Relaxed structures from a DFT study of a neutral Mg atom on Ga's site in H-covered GaN(0001)-2×2 with N adatoms

They can include metastable forms and reference structures, such as a clean host or a free molecule. Learned potentials proposed many of the starting structures, and made any amorphous part.

A slab (B3F9Ga59H15MgN63, net moment 1 μB), relaxed in r2SCAN+rVV10 with the first 45 atoms held:
150
Lattice="11.0051 0 0 -5.5026 9.5307 0 0 0 27.5" pbc="T T F"
F 0.544 0.077 6
F 2.546 1.078 6
F 7.915 2.021 6
F 6.047 3.254 6
F 8.049 4.255 6
F 2.412 5.198 6
F 0.545 6.431 6
F 2.546 7.432 6
F -3.091 8.375 6
B 1.834 0 6.457
B 7.337 3.177 6.457
B 1.834 6.354 6.457
H 7.337 0 6.987
H -0.917 1.588 6.987
H 4.586 1.588 6.987
H 1.834 3.177 6.987
H -0.917 4.765 6.987
H 4.585 4.765 6.987
H -3.668 6.354 6.987
H -0.917 7.942 6.987
H 4.585 7.942 6.987
N 1.834 0 7.997
N 7.337 0 7.997
N -0.917 1.588 7.997
N 4.586 1.588 7.997
N 1.834 3.177 7.997
N 7.337 3.177 7.997
N -0.917 4.765 7.997
N 4.585 4.765 7.997
N -3.668 6.354 7.997
N 1.834 6.354 7.997
N -0.917 7.942 7.997
N 4.585 7.942 7.997
Ga 3.668 0 8.635
Ga 9.171 0 8.635
Ga 0.917 1.588 8.635
Ga 6.42 1.588 8.635
Ga -1.834 3.177 8.635
Ga 3.668 3.177 8.635
Ga 0.917 4.765 8.635
Ga 6.42 4.765 8.635
Ga -1.834 6.354 8.635
Ga 3.668 6.354 8.635
Ga -4.585 7.942 8.635
Ga 0.917 7.942 8.635
N 3.672 0.002 10.577
N 9.175 0.002 10.569
N 0.915 1.597 10.584
N 6.415 1.585 10.575
N -1.827 3.175 10.578
N 3.666 3.178 10.568
N 0.916 4.757 10.578
N 6.413 4.771 10.582
N -1.836 6.351 10.567
N 3.676 6.353 10.576
N 0.915 7.945 10.582
N 6.417 7.938 10.578
Ga 1.832 0.001 11.22
Ga 7.34 0.005 11.222
Ga -0.915 1.591 11.238
Ga 4.584 1.59 11.225
Ga 1.837 3.178 11.24
Ga 7.338 3.177 11.213
Ga -0.914 4.763 11.223
Ga 4.58 4.764 11.233
Ga 1.839 6.346 11.216
Ga 7.334 6.356 11.231
Ga -0.923 7.942 11.221
Ga 4.586 7.939 11.224
N 1.831 0.001 13.172
N 7.348 0.011 13.159
N -0.918 1.591 13.184
N 4.583 1.594 13.16
N 1.845 3.184 13.186
N 7.339 3.176 13.161
N -0.915 4.765 13.16
N 4.571 4.76 13.174
N 1.844 6.339 13.168
N -3.669 6.358 13.173
N -0.931 7.937 13.158
N 4.583 7.938 13.16
Ga 3.673 0.009 13.808
Ga 0.924 1.598 13.823
Ga 6.411 1.592 13.81
Ga -1.834 3.191 13.821
Ga 0.905 4.76 13.83
Ga 6.407 4.763 13.794
Ga -1.832 6.339 13.817
Ga 3.681 6.357 13.833
Ga 0.917 7.943 13.753
Ga 6.407 7.944 13.819
Ga 3.679 9.519 13.818
Ga 3.678 3.168 13.853
N 3.683 0.008 15.747
N 6.39 4.766 15.715
N 0.914 7.947 15.664
N 0.931 1.616 15.762
N 6.406 1.588 15.75
N -1.836 3.206 15.771
N 3.694 3.153 15.807
N 0.889 4.764 15.788
N -1.834 6.324 15.764
N 3.692 6.366 15.795
N 6.393 7.942 15.768
N 3.688 9.508 15.764
Ga 1.823 6.382 16.319
Ga -0.9 7.931 16.336
Ga 1.828 9.515 16.336
Ga -0.923 1.598 16.369
Ga 1.862 3.205 16.445
Ga 7.312 3.197 16.363
Ga 7.317 6.333 16.362
Ga -3.661 9.53 16.363
Ga 4.603 1.557 16.505
Ga -0.932 4.766 16.509
Ga 4.592 4.755 16.453
Ga 4.592 7.952 16.511
N 1.805 6.446 18.214
N -0.87 7.893 18.231
N 1.816 9.487 18.231
N 10.04 1.609 18.267
N 7.268 3.228 18.265
N 7.299 6.298 18.26
N -3.642 9.501 18.261
N 1.91 3.281 18.379
N 4.58 4.761 18.396
N 4.632 1.493 18.549
Mg 0.93 1.619 18.75
N -0.945 4.766 18.68
N 4.595 7.966 18.682
Ga 9.066 0.151 19.017
Ga 6.576 1.57 18.989
Ga 9.035 3.04 19.025
Ga 1.029 4.846 18.988
Ga 3.577 6.29 18.998
Ga -1.931 6.482 19.018
Ga -4.404 7.927 19.022
Ga 0.899 7.972 18.972
Ga -1.886 9.345 18.986
Ga 3.695 3.161 19.149
Ga 6.408 4.774 19.051
N -2.724 7.916 20.249
N 8.207 1.579 20.251
N 2.358 5.48 20.425
H 0.886 7.996 20.55
H 6.518 4.798 20.619
H 3.682 3.111 20.721
H 8.145 1.582 21.265
H 2.098 5.967 21.284
H -2.695 7.889 21.264

A slab (B3F9Ga59H15MgN63, net moment 1 μB), relaxed in r2SCAN+rVV10 with the first 45 atoms held:
150
Lattice="11.0051 0 0 -5.5026 9.5307 0 0 0 27.5" pbc="T T F"
F 0.544 0.077 6
F 2.546 1.078 6
F 7.915 2.021 6
F 6.047 3.254 6
F 8.049 4.255 6
F 2.412 5.198 6
F 0.545 6.431 6
F 2.546 7.432 6
F -3.091 8.375 6
B 1.834 0 6.457
B 7.337 3.177 6.457
B 1.834 6.354 6.457
H 7.337 0 6.987
H -0.917 1.588 6.987
H 4.586 1.588 6.987
H 1.834 3.177 6.987
H -0.917 4.765 6.987
H 4.585 4.765 6.987
H -3.668 6.354 6.987
H -0.917 7.942 6.987
H 4.585 7.942 6.987
N 1.834 0 7.997
N 7.337 0 7.997
N -0.917 1.588 7.997
N 4.586 1.588 7.997
N 1.834 3.177 7.997
N 7.337 3.177 7.997
N -0.917 4.765 7.997
N 4.585 4.765 7.997
N -3.668 6.354 7.997
N 1.834 6.354 7.997
N -0.917 7.942 7.997
N 4.585 7.942 7.997
Ga 3.668 0 8.635
Ga 9.171 0 8.635
Ga 0.917 1.588 8.635
Ga 6.42 1.588 8.635
Ga -1.834 3.177 8.635
Ga 3.668 3.177 8.635
Ga 0.917 4.765 8.635
Ga 6.42 4.765 8.635
Ga -1.834 6.354 8.635
Ga 3.668 6.354 8.635
Ga -4.585 7.942 8.635
Ga 0.917 7.942 8.635
N 3.675 0.002 10.576
N 9.173 0 10.567
N 0.916 1.597 10.583
N 6.415 1.583 10.576
N -1.828 3.177 10.575
N 3.668 3.177 10.568
N 0.916 4.758 10.577
N 6.413 4.771 10.583
N -1.835 6.353 10.567
N 3.676 6.352 10.577
N 0.915 7.946 10.583
N 6.417 7.937 10.575
Ga 7.338 0.004 11.226
Ga -0.918 1.591 11.23
Ga 4.584 1.591 11.23
Ga 1.839 3.181 11.238
Ga 7.338 3.175 11.214
Ga -0.915 4.763 11.223
Ga 4.579 4.763 11.238
Ga 1.838 6.347 11.216
Ga -3.67 6.356 11.23
Ga -0.922 7.944 11.226
Ga 4.586 7.939 11.223
Ga -3.667 9.529 11.214
N 7.345 0.009 13.166
N 4.581 1.596 13.168
N 10.082 1.591 13.17
N 1.849 3.187 13.181
N 7.339 3.172 13.162
N -0.915 4.764 13.159
N 4.569 4.758 13.182
N 1.842 6.34 13.168
N -3.667 6.36 13.17
N -0.929 7.94 13.166
N 4.585 7.94 13.159
N -3.665 9.526 13.162
Ga 3.673 0.011 13.819
Ga 0.923 1.594 13.789
Ga 6.408 1.59 13.819
Ga -1.833 3.188 13.819
Ga 0.905 4.76 13.829
Ga 6.412 4.763 13.789
Ga -1.832 6.34 13.817
Ga 3.679 6.362 13.829
Ga 0.919 7.94 13.766
Ga 6.409 7.947 13.819
Ga 3.679 9.522 13.817
Ga 3.675 3.165 13.871
N 0.924 1.603 15.705
N 6.404 4.766 15.705
N 0.919 7.939 15.685
N 3.681 0.012 15.763
N 6.403 1.583 15.763
N -1.83 3.2 15.769
N 3.683 3.151 15.838
N 0.886 4.762 15.788
N -1.833 6.326 15.762
N 3.687 6.379 15.788
N 6.398 7.95 15.769
N 3.691 9.516 15.762
Ga 1.827 6.366 16.326
Ga -0.903 7.931 16.344
Ga 1.837 9.513 16.344
Ga 1.83 0.025 16.362
Ga -0.896 1.597 16.36
Ga 1.817 3.165 16.434
Ga 7.318 3.193 16.362
Ga 4.604 4.774 16.434
Ga 7.319 6.339 16.36
Ga 4.608 1.55 16.541
Ga -0.938 4.766 16.505
Ga 4.596 7.961 16.505
N -0.879 7.901 18.237
N 1.851 9.477 18.237
N 1.821 0.062 18.262
N -0.885 1.604 18.257
N 1.751 3.184 18.345
N 7.29 3.22 18.262
N 4.622 4.841 18.344
N 7.308 6.334 18.257
N 1.792 6.427 18.253
N 4.663 1.455 18.627
N -0.969 4.774 18.682
N 4.604 7.992 18.682
Ga 9.1 0.159 19.025
Ga 0.898 1.601 19.017
Ga 6.595 1.558 19
Ga 9.063 3.035 19.023
Mg 3.656 3.199 18.973
Ga 0.989 4.794 18.972
Ga 6.418 4.788 19.018
Ga 3.608 6.306 18.972
Ga -1.936 6.495 19.025
Ga -4.408 7.965 19.023
Ga 0.892 7.986 18.982
Ga -1.895 9.364 19
N 8.246 1.58 20.237
N -2.74 7.945 20.237
N 2.404 5.367 20.355
H 0.874 1.529 20.596
H 6.492 4.773 20.596
H 0.879 8.009 20.559
H 2.031 6.014 21.055
H 8.235 1.582 21.253
H -2.736 7.956 21.253

A slab (B3F9Ga59H15MgN63), relaxed in r2SCAN+rVV10 with the first 45 atoms held:
150
Lattice="11.0051 0 0 -5.5026 9.5307 0 0 0 27.5" pbc="T T F"
F 0.544 0.077 6
F 2.546 1.078 6
F 7.915 2.021 6
F 6.047 3.254 6
F 8.049 4.255 6
F 2.412 5.198 6
F 0.545 6.431 6
F 2.546 7.432 6
F -3.091 8.375 6
B 1.834 0 6.457
B 7.337 3.177 6.457
B 1.834 6.354 6.457
H 7.337 0 6.987
H -0.917 1.588 6.987
H 4.586 1.588 6.987
H 1.834 3.177 6.987
H -0.917 4.765 6.987
H 4.585 4.765 6.987
H -3.668 6.354 6.987
H -0.917 7.942 6.987
H 4.585 7.942 6.987
N 1.834 0 7.997
N 7.337 0 7.997
N -0.917 1.588 7.997
N 4.586 1.588 7.997
N 1.834 3.177 7.997
N 7.337 3.177 7.997
N -0.917 4.765 7.997
N 4.585 4.765 7.997
N -3.668 6.354 7.997
N 1.834 6.354 7.997
N -0.917 7.942 7.997
N 4.585 7.942 7.997
Ga 3.668 0 8.635
Ga 9.171 0 8.635
Ga 0.917 1.588 8.635
Ga 6.42 1.588 8.635
Ga -1.834 3.177 8.635
Ga 3.668 3.177 8.635
Ga 0.917 4.765 8.635
Ga 6.42 4.765 8.635
Ga -1.834 6.354 8.635
Ga 3.668 6.354 8.635
Ga -4.585 7.942 8.635
Ga 0.917 7.942 8.635
N 3.675 0.001 10.575
N 9.173 0.001 10.568
N 0.912 1.595 10.582
N 6.417 1.583 10.575
N -1.826 3.177 10.576
N 3.669 3.177 10.567
N 0.914 4.762 10.576
N 6.417 4.773 10.582
N -1.835 6.353 10.568
N 3.674 6.356 10.576
N 0.915 7.947 10.582
N 6.416 7.935 10.576
Ga 7.339 0.003 11.231
Ga 4.587 1.588 11.233
Ga 10.084 1.59 11.235
Ga 1.834 3.181 11.231
Ga 7.339 3.174 11.214
Ga -0.916 4.765 11.228
Ga 4.582 4.767 11.23
Ga -3.667 6.358 11.235
Ga 1.837 6.35 11.219
Ga -0.92 7.943 11.23
Ga 4.587 7.941 11.228
Ga -3.667 9.528 11.213
N 7.347 0.002 13.167
N 4.584 1.588 13.165
N 10.074 1.587 13.18
N 1.834 3.185 13.167
N 7.344 3.173 13.157
N -0.919 4.766 13.166
N 4.578 4.768 13.166
N 1.84 6.342 13.171
N -3.661 6.363 13.18
N -0.925 7.934 13.166
N 4.585 7.942 13.166
N -3.67 9.521 13.157
Ga 3.669 0.003 13.838
Ga 0.92 1.586 13.785
Ga 6.414 1.588 13.841
Ga -1.834 3.188 13.833
Ga 3.671 3.17 13.846
Ga 0.904 4.762 13.833
Ga 6.418 4.759 13.786
Ga -1.825 6.343 13.837
Ga 3.676 6.361 13.833
Ga 0.916 7.942 13.785
Ga 6.407 7.947 13.832
Ga 3.672 9.516 13.838
N 0.924 1.592 15.703
N 6.418 4.762 15.704
N 0.917 7.949 15.703
N -1.856 9.493 15.748
N 6.466 1.59 15.75
N -1.811 3.209 15.788
N 3.647 3.217 15.754
N 0.88 4.776 15.788
N -1.822 6.323 15.791
N 3.684 6.39 15.788
N 6.387 7.938 15.788
N 3.696 9.504 15.791
Ga 1.844 0.016 16.375
Ga 7.332 0.009 16.373
Ga -0.889 1.595 16.37
Ga 1.843 3.178 16.373
Ga 7.329 3.18 16.376
Ga 4.592 4.761 16.376
Ga 7.327 6.338 16.37
Ga 1.826 6.381 16.37
Ga -0.908 7.959 16.375
Ga -0.914 4.771 16.539
Ga 4.59 7.947 16.539
Mg 4.59 1.596 16.605
N 1.827 0.042 18.285
N -0.87 1.591 18.27
N 1.827 3.138 18.284
N 7.307 3.205 18.286
N 4.624 4.754 18.286
N 7.313 6.314 18.269
N 1.812 6.395 18.27
N -0.878 7.958 18.285
N 1.804 9.506 18.283
N -0.916 4.768 18.712
N 4.587 7.944 18.712
N 4.587 1.591 18.945
Ga 9.083 0.146 19.046
Ga 0.919 1.587 19.016
Ga 9.083 3.026 19.046
Ga 1.087 4.763 19.047
Ga 6.416 4.76 19.017
Ga 3.581 6.202 19.046
Ga -1.92 6.501 19.046
Ga -4.416 7.942 19.047
Ga 0.914 7.944 19.015
Ga 6.566 1.585 19.122
Ga 3.592 3.302 19.121
Ga -1.91 9.401 19.118
N 8.273 1.586 20.272
N 2.739 4.781 20.273
N -2.764 7.922 20.272
H 0.905 1.591 20.592
H 6.426 4.776 20.593
H 0.925 7.933 20.591
H 8.298 1.585 21.288
H 2.727 4.801 21.288
H -2.775 7.901 21.287

A slab (B3F9Ga59H15MgN63, net moment 1 μB), relaxed in r2SCAN+rVV10 with the first 45 atoms held:
150
Lattice="11.0051 0 0 -5.5026 9.5307 0 0 0 27.5" pbc="T T F"
F 0.544 0.077 6
F 2.546 1.078 6
F 7.915 2.021 6
F 6.047 3.254 6
F 8.049 4.255 6
F 2.412 5.198 6
F 0.545 6.431 6
F 2.546 7.432 6
F -3.091 8.375 6
B 1.834 0 6.457
B 7.337 3.177 6.457
B 1.834 6.354 6.457
H 7.337 0 6.987
H -0.917 1.588 6.987
H 4.586 1.588 6.987
H 1.834 3.177 6.987
H -0.917 4.765 6.987
H 4.585 4.765 6.987
H -3.668 6.354 6.987
H -0.917 7.942 6.987
H 4.585 7.942 6.987
N 1.834 0 7.997
N 7.337 0 7.997
N -0.917 1.588 7.997
N 4.586 1.588 7.997
N 1.834 3.177 7.997
N 7.337 3.177 7.997
N -0.917 4.765 7.997
N 4.585 4.765 7.997
N -3.668 6.354 7.997
N 1.834 6.354 7.997
N -0.917 7.942 7.997
N 4.585 7.942 7.997
Ga 3.668 0 8.635
Ga 9.171 0 8.635
Ga 0.917 1.588 8.635
Ga 6.42 1.588 8.635
Ga -1.834 3.177 8.635
Ga 3.668 3.177 8.635
Ga 0.917 4.765 8.635
Ga 6.42 4.765 8.635
Ga -1.834 6.354 8.635
Ga 3.668 6.354 8.635
Ga -4.585 7.942 8.635
Ga 0.917 7.942 8.635
N 3.679 -0.001 10.573
N 0.916 1.598 10.583
N 6.417 1.583 10.575
N -1.83 3.18 10.573
N 3.667 3.179 10.571
N 0.916 4.759 10.579
N 6.413 4.77 10.583
N -1.834 6.354 10.567
N 3.675 6.354 10.577
N 0.915 7.945 10.583
N 6.415 7.935 10.576
N 3.668 9.528 10.568
Ga 7.335 0.002 11.227
Ga 4.586 1.589 11.224
Ga 10.084 1.592 11.222
Ga 1.837 3.183 11.248
Ga 7.337 3.174 11.214
Ga -0.915 4.765 11.224
Ga 4.58 4.768 11.236
Ga 1.839 6.349 11.22
Ga -3.668 6.355 11.227
Ga -0.919 7.942 11.23
Ga 4.585 7.938 11.228
Ga -3.664 9.528 11.206
N -3.656 9.518 13.147
N 7.338 0.005 13.168
N 4.588 1.588 13.158
N 10.07 1.592 13.156
N 1.843 3.189 13.195
N 7.336 3.17 13.165
N -0.92 4.768 13.158
N 4.573 4.771 13.181
N 1.846 6.347 13.172
N -3.663 6.356 13.168
N -0.923 7.937 13.174
N 4.583 7.94 13.172
Ga 3.676 0.01 13.814
Ga 9.173 -0.001 13.81
Ga 0.912 1.575 13.782
Ga 6.409 1.587 13.82
Ga -1.832 3.19 13.814
Ga 0.897 4.777 13.847
Ga 6.417 4.764 13.787
Ga -1.831 6.342 13.825
Ga 3.671 6.361 13.842
Ga -4.586 7.945 13.805
Ga 0.921 7.937 13.787
Ga 3.688 3.164 13.852
N 0.876 1.515 15.667
N 6.424 4.769 15.711
N 0.919 7.947 15.711
N 3.689 0.016 15.769
N 6.418 1.576 15.774
N -1.83 3.203 15.769
N 3.769 3.152 15.783
N 0.846 4.84 15.78
N -1.844 6.346 15.777
N 3.681 6.375 15.835
N 6.414 7.93 15.757
N 3.661 9.519 15.76
Ga 1.826 0.024 16.34
Ga -0.891 1.593 16.34
Mg 1.824 3.159 16.319
Ga 7.327 3.188 16.359
Ga 4.618 4.736 16.382
Ga 7.323 6.336 16.365
Ga 1.793 6.366 16.382
Ga -0.901 7.939 16.358
Ga 4.615 7.992 16.427
Ga 1.825 9.51 16.365
Ga 4.603 1.582 16.482
Ga -0.93 4.777 16.481
N 1.833 0.026 18.247
N -0.894 1.601 18.247
N 1.779 3.081 18.343
N 7.291 3.209 18.266
N 7.297 6.301 18.274
N -0.866 7.919 18.266
N 1.809 9.47 18.274
N 4.587 4.757 18.361
N 1.827 6.35 18.361
N 4.631 8.021 18.636
N 4.601 1.562 18.706
N -0.947 4.765 18.705
Ga 3.68 6.373 18.712
Ga 9.078 0.174 19.017
Ga 0.88 1.524 19.017
Ga 6.582 1.576 19.037
Ga 9.072 3.038 19.023
Ga 3.573 3.23 19.024
Ga 1.011 4.709 19.025
Ga 6.427 4.754 19.041
Ga -1.926 6.488 19.036
Ga -4.388 7.949 19.018
Ga 0.904 7.942 19.041
Ga -1.905 9.376 19.023
N 8.249 1.592 20.247
N -2.745 7.939 20.247
N 2.422 4.193 20.401
H 0.808 1.399 20.591
H 6.459 4.746 20.613
H 0.881 7.966 20.613
H 2.055 3.557 21.115
H 8.253 1.586 21.262
H -2.752 7.939 21.263

A slab (B3F9Ga59H15MgN63), relaxed in r2SCAN+rVV10 with the first 45 atoms held:
150
Lattice="11.0051 0 0 -5.5026 9.5307 0 0 0 27.5" pbc="T T F"
F 0.544 0.077 6
F 2.546 1.078 6
F 7.915 2.021 6
F 6.047 3.254 6
F 8.049 4.255 6
F 2.412 5.198 6
F 0.545 6.431 6
F 2.546 7.432 6
F -3.091 8.375 6
B 1.834 0 6.457
B 7.337 3.177 6.457
B 1.834 6.354 6.457
H 7.337 0 6.987
H -0.917 1.588 6.987
H 4.586 1.588 6.987
H 1.834 3.177 6.987
H -0.917 4.765 6.987
H 4.585 4.765 6.987
H -3.668 6.354 6.987
H -0.917 7.942 6.987
H 4.585 7.942 6.987
N 1.834 0 7.997
N 7.337 0 7.997
N -0.917 1.588 7.997
N 4.586 1.588 7.997
N 1.834 3.177 7.997
N 7.337 3.177 7.997
N -0.917 4.765 7.997
N 4.585 4.765 7.997
N -3.668 6.354 7.997
N 1.834 6.354 7.997
N -0.917 7.942 7.997
N 4.585 7.942 7.997
Ga 3.668 0 8.635
Ga 9.171 0 8.635
Ga 0.917 1.588 8.635
Ga 6.42 1.588 8.635
Ga -1.834 3.177 8.635
Ga 3.668 3.177 8.635
Ga 0.917 4.765 8.635
Ga 6.42 4.765 8.635
Ga -1.834 6.354 8.635
Ga 3.668 6.354 8.635
Ga -4.585 7.942 8.635
Ga 0.917 7.942 8.635
N 9.172 0.001 10.569
N 0.911 1.59 10.578
N 6.425 1.583 10.57
N -1.825 3.178 10.579
N 3.669 3.178 10.572
N 0.911 4.767 10.57
N 6.424 4.772 10.578
N -1.834 6.355 10.569
N 3.672 6.362 10.57
N 6.417 7.936 10.578
N 0.913 7.95 10.586
N -1.83 9.526 10.571
Ga 1.839 -0.001 11.218
Ga 7.339 0.006 11.236
Ga -0.919 1.59 11.236
Ga 4.593 1.581 11.238
Ga 1.827 3.184 11.244
Ga 7.339 3.174 11.217
Ga -0.915 4.767 11.229
Ga 4.586 4.777 11.242
Ga 1.838 6.35 11.218
Ga -3.666 6.358 11.236
Ga -0.922 7.946 11.235
Ga 4.586 7.942 11.229
N 4.627 1.515 13.138
N 1.756 3.186 13.15
N 4.616 4.838 13.148
N 10.063 1.58 13.18
N 7.34 3.166 13.169
N -0.936 4.771 13.168
N 1.839 6.341 13.17
N -3.652 6.372 13.18
N -0.927 7.924 13.178
N 4.588 7.957 13.168
N -3.663 9.521 13.17
N 1.855 9.526 13.179
Ga 3.684 0.011 13.822
Ga 0.913 1.596 13.779
Ga 6.398 1.574 13.821
Ga -1.835 3.184 13.827
Mg 3.672 3.161 13.834
Ga 0.895 4.749 13.823
Ga 6.411 4.768 13.779
Ga -1.829 6.339 13.839
Ga 3.684 6.36 13.824
Ga 0.918 7.933 13.781
Ga 6.408 7.944 13.828
Ga 3.675 9.515 13.839
N 0.919 1.587 15.703
N 6.422 4.764 15.703
N 0.92 7.939 15.701
N 3.685 0.017 15.786
N 6.4 1.582 15.786
N -1.82 3.199 15.786
N 0.891 4.761 15.789
N -1.82 6.329 15.794
N 3.686 6.375 15.789
N 6.396 7.942 15.787
N 3.685 9.506 15.794
N 3.688 3.146 15.882
Ga 1.832 0.021 16.373
Ga -0.892 1.592 16.374
Ga 1.842 3.16 16.389
Ga 7.326 3.193 16.372
Ga 4.604 4.755 16.388
Ga 7.327 6.337 16.375
Ga 1.83 6.367 16.372
Ga -0.894 7.945 16.376
Ga 1.827 9.515 16.376
Ga 4.586 1.596 16.534
Ga -0.912 4.765 16.533
Ga 4.588 7.94 16.534
N 1.816 0.039 18.277
N -0.876 1.589 18.276
N 1.796 3.138 18.3
N 7.312 3.212 18.276
N 4.638 4.779 18.3
N 7.314 6.318 18.275
N 1.813 6.39 18.276
N -0.873 7.943 18.279
N 1.811 9.492 18.278
N -0.921 4.768 18.72
N 4.587 7.947 18.72
N 4.589 1.583 18.751
Ga 9.086 0.143 19.048
Ga 0.91 1.58 19.027
Ga 9.084 3.03 19.047
Ga 3.583 3.32 19.046
Ga 6.426 4.764 19.027
Ga -1.919 6.497 19.048
Ga -4.419 7.942 19.049
Ga 0.917 7.938 19.017
Ga 6.58 1.585 19.058
Ga 1.079 4.766 19.06
Ga 3.582 6.211 19.059
Ga -1.916 9.387 19.057
N 8.254 1.586 20.262
N 2.743 4.774 20.27
N -2.754 7.939 20.262
H 0.895 1.551 20.602
H 6.462 4.764 20.602
H 0.919 7.938 20.593
H 8.257 1.586 21.278
H 2.744 4.774 21.286
H -2.756 7.936 21.278

A slab (B3F9Ga59H15MgN63), relaxed in r2SCAN+rVV10 with the first 45 atoms held:
150
Lattice="11.0051 0 0 -5.5026 9.5307 0 0 0 27.5" pbc="T T F"
F 0.544 0.077 6
F 2.546 1.078 6
F 7.915 2.021 6
F 6.047 3.254 6
F 8.049 4.255 6
F 2.412 5.198 6
F 0.545 6.431 6
F 2.546 7.432 6
F -3.091 8.375 6
B 1.834 0 6.457
B 7.337 3.177 6.457
B 1.834 6.354 6.457
H 7.337 0 6.987
H -0.917 1.588 6.987
H 4.586 1.588 6.987
H 1.834 3.177 6.987
H -0.917 4.765 6.987
H 4.585 4.765 6.987
H -3.668 6.354 6.987
H -0.917 7.942 6.987
H 4.585 7.942 6.987
N 1.834 0 7.997
N 7.337 0 7.997
N -0.917 1.588 7.997
N 4.586 1.588 7.997
N 1.834 3.177 7.997
N 7.337 3.177 7.997
N -0.917 4.765 7.997
N 4.585 4.765 7.997
N -3.668 6.354 7.997
N 1.834 6.354 7.997
N -0.917 7.942 7.997
N 4.585 7.942 7.997
Ga 3.668 0 8.635
Ga 9.171 0 8.635
Ga 0.917 1.588 8.635
Ga 6.42 1.588 8.635
Ga -1.834 3.177 8.635
Ga 3.668 3.177 8.635
Ga 0.917 4.765 8.635
Ga 6.42 4.765 8.635
Ga -1.834 6.354 8.635
Ga 3.668 6.354 8.635
Ga -4.585 7.942 8.635
Ga 0.917 7.942 8.635
N 3.683 0.001 10.57
N 0.915 1.595 10.591
N 6.419 1.584 10.578
N -1.831 3.185 10.57
N 3.676 3.178 10.563
N 0.911 4.767 10.571
N 6.417 4.772 10.584
N -1.835 6.357 10.57
N 3.675 6.354 10.578
N 0.915 7.949 10.584
N 6.414 7.931 10.57
N 3.666 9.526 10.563
Ga 7.34 0.005 11.236
Ga 4.586 1.588 11.227
Ga 10.072 1.592 11.244
Ga 1.842 3.192 11.242
Ga 7.341 3.175 11.219
Ga -0.916 4.765 11.227
Ga 4.583 4.767 11.235
Ga -3.668 6.36 11.235
Ga 1.837 6.351 11.219
Ga -0.92 7.946 11.235
Ga 4.588 7.944 11.227
Ga -3.658 9.518 11.228
N 9.985 1.587 13.149
N -3.617 9.442 13.139
N 7.329 0.002 13.179
N 4.582 1.587 13.167
N 7.323 3.174 13.169
N 1.888 3.266 13.15
N -0.918 4.763 13.167
N 4.585 4.775 13.178
N -3.66 6.347 13.179
N 1.843 6.359 13.169
N -0.914 7.927 13.178
N 4.585 7.944 13.167
Mg 0.915 1.581 13.75
Ga 6.402 1.587 13.826
Ga 3.668 3.171 13.829
Ga 9.167 3.172 13.822
Ga 0.914 4.763 13.824
Ga 6.418 4.761 13.788
Ga -1.827 6.336 13.831
Ga 3.674 6.366 13.827
Ga -4.587 7.945 13.823
Ga 0.917 7.937 13.788
Ga -1.839 9.526 13.822
Ga 3.671 9.529 13.828
N 6.42 4.767 15.705
N 0.919 7.943 15.705
N 3.685 0.022 15.786
N 0.919 1.591 15.752
N 6.395 1.59 15.785
N -1.824 3.202 15.786
N 3.685 3.158 15.79
N 0.893 4.77 15.787
N -1.82 6.333 15.788
N 3.683 6.379 15.786
N 6.396 7.943 15.786
N 3.681 9.51 15.79
Ga 1.82 0.039 16.375
Ga -0.876 1.596 16.375
Ga 1.818 3.149 16.375
Ga 7.332 3.197 16.375
Ga 4.605 4.769 16.376
Ga 7.329 6.344 16.375
Ga 1.827 6.372 16.376
Ga -0.897 7.948 16.375
Ga 1.829 9.519 16.375
Ga 4.585 1.591 16.525
Ga -0.914 4.766 16.525
Ga 4.59 7.949 16.525
N 1.818 0.032 18.287
N -0.881 1.591 18.287
N 1.817 3.147 18.286
N 7.313 3.215 18.278
N 4.63 4.769 18.277
N 7.316 6.315 18.276
N 1.815 6.394 18.278
N -0.872 7.941 18.278
N 1.81 9.494 18.276
N 4.587 1.59 18.721
N -0.916 4.767 18.721
N 4.587 7.945 18.721
Ga 0.916 1.587 19.013
Ga 6.419 4.764 19.017
Ga 0.917 7.941 19.017
Ga 9.085 0.144 19.053
Ga 6.581 1.587 19.052
Ga 9.084 3.031 19.052
Ga 3.585 3.322 19.053
Ga 1.084 4.766 19.053
Ga 3.586 6.212 19.052
Ga -1.916 6.494 19.052
Ga -4.418 7.94 19.053
Ga -1.917 9.383 19.052
N 8.241 1.587 20.267
N 2.756 4.774 20.267
N -2.746 7.93 20.267
H 0.918 1.59 20.592
H 6.42 4.768 20.593
H 0.919 7.943 20.593
H 8.234 1.587 21.283
H 2.759 4.779 21.284
H -2.742 7.924 21.284
